Relaxed crystal structures

YZn12 (I4/mmm), relaxed in r2SCAN+rVV10:
{"group": "I4/mmm", "cell": {"a": 8.73, "c": 5.073}, "sites": [["Y", "2a", 0, 0, 0], ["Zn", "8f", 0.25, 0.25, 0.25], ["Zn", "8i", 0.3545, 0, 0], ["Zn", "8j", 0.2822, 0.5, 0]]}

YZn2 (Imma), relaxed in r2SCAN+rVV10:
{"group": "Imma", "cell": {"a": 4.417, "b": 7.076, "c": 7.467}, "sites": [["Y", "4e", 0, 0.25, 0.5312], ["Zn", "8h", 0, 0.045, 0.1657]]}

YZn5 (P6/mmm), relaxed in r2SCAN+rVV10:
{"group": "P6/mmm", "cell": {"a": 5.241, "c": 4.116}, "sites": [["Y", "1a", 0, 0, 0], ["Zn", "2c", "1/3", "2/3", 0], ["Zn", "3g", 0.5, 0, 0.5]]}

YZn3 (Pnma), relaxed in r2SCAN+rVV10:
{"group": "Pnma", "cell": {"a": 6.6, "b": 4.322, "c": 9.975}, "sites": [["Y", "4c", 0.2774, 0.25, 0.3398], ["Zn", "4c", 0.225, 0.25, 0.0446], ["Zn", "4c", 0.9179, 0.25, 0.8552], ["Zn", "4c", 0.5394, 0.25, 0.8921]]}

YZn10Al2 (Immm), relaxed in r2SCAN+rVV10:
{"group": "Immm", "cell": {"a": 8.746, "b": 8.773, "c": 5.131}, "sites": [["Y", "2a", 0, 0, 0], ["Zn", "8k", 0.25, 0.25, 0.25], ["Al", "4e", 0.353, 0, 0], ["Zn", "4g", 0, 0.354, 0], ["Zn", "4f", 0.2791, 0.5, 0], ["Zn", "4h", 0, 0.2118, 0.5]]}

Y2Zn3Si (P6/mmm), relaxed in r2SCAN+rVV10:
{"group": "P6/mmm", "cell": {"a": 8.462, "c": 3.776}, "sites": [["Y", "1a", 0, 0, 0], ["Y", "3f", 0.5, 0, 0], ["Si", "2d", "1/3", "2/3", 0.5], ["Zn", "6m", 0.1674, 0.3348, 0.5]]}

YZn6Ga2 (P4/mmm), relaxed in r2SCAN+rVV10:
{"group": "P4/mmm", "cell": {"a": 4.005, "c": 9.014}, "sites": [["Y", "1a", 0, 0, 0], ["Ga", "2h", 0.5, 0.5, 0.135], ["Zn", "4i", 0, 0.5, 0.3021], ["Zn", "1b", 0, 0, 0.5], ["Zn", "1d", 0.5, 0.5, 0.5]]}

Y2Zn6Ge3 (P-62m), relaxed in r2SCAN+rVV10:
{"group": "P-62m", "cell": {"a": 7.499, "c": 3.971}, "sites": [["Y", "2c", "1/3", "2/3", 0], ["Zn", "3f", 0.8099, 0, 0], ["Zn", "3g", 0.285, 0, 0.5], ["Ge", "3g", 0.6126, 0, 0.5]]}

YRh2Zn3 (P6/mmm), relaxed in r2SCAN+rVV10:
{"group": "P6/mmm", "cell": {"a": 5.223, "c": 4.14}, "sites": [["Y", "1a", 0, 0, 0], ["Rh", "2c", "1/3", "2/3", 0], ["Zn", "3g", 0.5, 0, 0.5]]}

Y3Zn11 (Immm), relaxed in r2SCAN+rVV10:
{"group": "Immm", "cell": {"a": 4.312, "b": 8.761, "c": 12.736}, "sites": [["Y", "2a", 0, 0, 0], ["Y", "4i", 0, 0, 0.2937], ["Zn", "2d", 0.5, 0, 0.5], ["Zn", "4h", 0, 0.1827, 0.5], ["Zn", "8l", 0, 0.3598, 0.3427], ["Zn", "8l", 0, 0.2818, 0.1389]]}

Y2HgZn3 (P6/mmm), relaxed in r2SCAN+rVV10:
{"group": "P6/mmm", "cell": {"a": 8.999, "c": 3.53}, "sites": [["Y", "1a", 0, 0, 0], ["Y", "3f", 0.5, 0, 0], ["Hg", "2d", "1/3", "2/3", 0.5], ["Zn", "6m", 0.1618, 0.3236, 0.5]]}

Y2HgZn3 (P6/mmm), relaxed in PBE:
{"group": "P6/mmm", "cell": {"a": 9.141, "c": 3.54}, "sites": [["Y", "1a", 0, 0, 0], ["Y", "3f", 0.5, 0, 0], ["Hg", "2d", "1/3", "2/3", 0.5], ["Zn", "6m", 0.1617, 0.3234, 0.5]]}

YZn12 (I4/mmm), relaxed in PBE:
{"group": "I4/mmm", "cell": {"a": 8.884, "c": 5.184}, "sites": [["Y", "2a", 0, 0, 0], ["Zn", "8f", 0.25, 0.25, 0.25], ["Zn", "8i", 0.3541, 0, 0], ["Zn", "8j", 0.2837, 0.5, 0]]}
